Relaxed point defects in CaMgS2 (R-3m)

Each is one defect in a periodic cell, named by the atoms that it adds and removes. Nearby atoms may have rearranged, and its site needn't be the most stable one. Unless it was free, the lattice is the bulk crystal's, which may come from another functional.

One S vacancy (Ca16Mg16S31), relaxed in r2SCAN:
63
Lattice="7.7102 -4.4515 -6.2948 0 8.903 -6.2948 15.4204 8.903 -6.2948" pbc="T T T"
S 19.272 11.126 -17.182
S 17.348 10.016 -14.296
S 21.208 10.02 -14.293
S 19.281 13.357 -14.293
Ca 11.564 4.448 -12.584
Ca 19.277 4.448 -12.584
Ca 9.634 7.79 -12.584
Ca 13.492 7.79 -12.592
Ca 17.349 7.79 -12.592
Ca 15.42 11.13 -12.592
Ca 13.491 14.47 -12.584
S 7.71 2.238 -10.869
S 11.569 2.224 -10.888
S 15.42 2.221 -10.895
S 5.794 5.558 -10.869
S 9.627 5.558 -10.869
S 13.492 5.564 -10.885
S 17.349 5.564 -10.885
S 7.71 8.907 -10.888
S 11.565 8.902 -10.885
S 15.42 8.903 -10.885
S 9.633 12.244 -10.895
S 13.493 12.242 -10.885
Mg 7.71 -0.002 -9.44
Mg 13.489 3.333 -9.449
Mg 17.352 3.333 -9.449
Mg 5.823 3.362 -9.416
Mg 9.598 3.362 -9.416
Mg 7.71 6.631 -9.416
Mg 3.854 6.678 -9.44
Mg 11.567 6.678 -9.44
Mg 15.42 6.676 -9.442
Mg 9.631 10.015 -9.449
Mg 13.491 10.017 -9.442
Mg 11.563 13.361 -9.449
S 9.633 1.117 -7.998
S 13.493 1.113 -8.002
S 11.559 4.454 -7.998
S 15.42 4.452 -8
S 5.783 7.784 -7.998
S 9.637 7.784 -7.998
S 13.493 7.79 -7.998
S 17.348 7.79 -7.998
S 7.71 11.129 -8.002
S 11.566 11.128 -8
S 15.42 11.128 -7.998
Ca 5.786 -1.112 -6.289
Ca 3.857 2.227 -6.297
Ca 7.71 2.239 -6.319
Ca 11.564 2.227 -6.297
Ca 1.93 5.567 -6.289
Ca 5.794 5.558 -6.319
Ca 9.626 5.558 -6.319
Ca 7.71 8.901 -6.297
Ca 15.42 8.903 -6.3
S 3.856 -0.001 -4.59
S 1.927 3.339 -4.59
S 5.787 3.341 -4.601
Mg 5.789 1.112 -3.154
Mg 3.858 4.458 -3.154
Mg 7.71 4.451 -3.156
Mg 1.929 1.114 -3.147
S 3.854 2.225 -1.705
